Relaxed crystal structures

K2NaIrF6 (Fm-3m), relaxed in r2SCAN+rVV10:
{"group": "Fm-3m", "cell": {"a": 8.323}, "sites": [["K", "8c", 0.25, 0.25, 0.25], ["Na", "4a", 0, 0, 0], ["Ir", "4b", 0.5, 0.5, 0.5], ["F", "24e", 0.2594, 0, 0]]}

K2NaScF6 (Fm-3m), relaxed in r2SCAN+rVV10:
{"group": "Fm-3m", "cell": {"a": 8.382}, "sites": [["K", "8c", 0.25, 0.25, 0.25], ["Na", "4a", 0, 0, 0], ["Sc", "4b", 0.5, 0.5, 0.5], ["F", "24e", 0.2612, 0, 0]]}

KNaHg2F6 (R3), relaxed in r2SCAN+rVV10:
{"group": "R3", "cell": {"a": 6.065, "c": 15.049}, "sites": [["K", "3a", 0, 0, 0.285], ["Na", "3a", 0, 0, 0.8048], ["Hg", "3a", 0, 0, 0.0225], ["Hg", "3a", 0, 0, 0.5145], ["F", "9b", 0.4236, 0.0351, 0.2468], ["F", "9b", 0.6546, 0.0205, 0.7523]]}

KNa2BAs2 (I4/mmm), relaxed in r2SCAN+rVV10:
{"group": "I4/mmm", "cell": {"a": 4.908, "c": 13.647}, "sites": [["B", "2a", 0, 0, 0], ["K", "2b", 0, 0, 0.5], ["Na", "4d", 0, 0.5, 0.25], ["As", "4e", 0, 0, 0.1362]]}

K2NaBAs2 (Immm), relaxed in r2SCAN+rVV10:
{"group": "Immm", "cell": {"a": 4.835, "b": 7.433, "c": 9.733}, "sites": [["K", "4i", 0, 0, 0.3012], ["Na", "2b", 0, 0.5, 0.5], ["B", "2d", 0.5, 0, 0.5], ["As", "4g", 0, 0.2487, 0]]}

KNaSbF7 (P3), relaxed in r2SCAN+rVV10:
{"group": "P3", "cell": {"a": 4.842, "c": 8.657}, "sites": [["Sb", "1a", 0, 0, 0], ["F", "3d", 0.3164, 0.0133, 0.1355], ["F", "3d", 0.6803, -0.005, 0.8749], ["Na", "1b", "1/3", "2/3", 0.2928], ["F", "1b", "1/3", "2/3", 0.533], ["K", "1c", "2/3", "1/3", 0.6334]]}
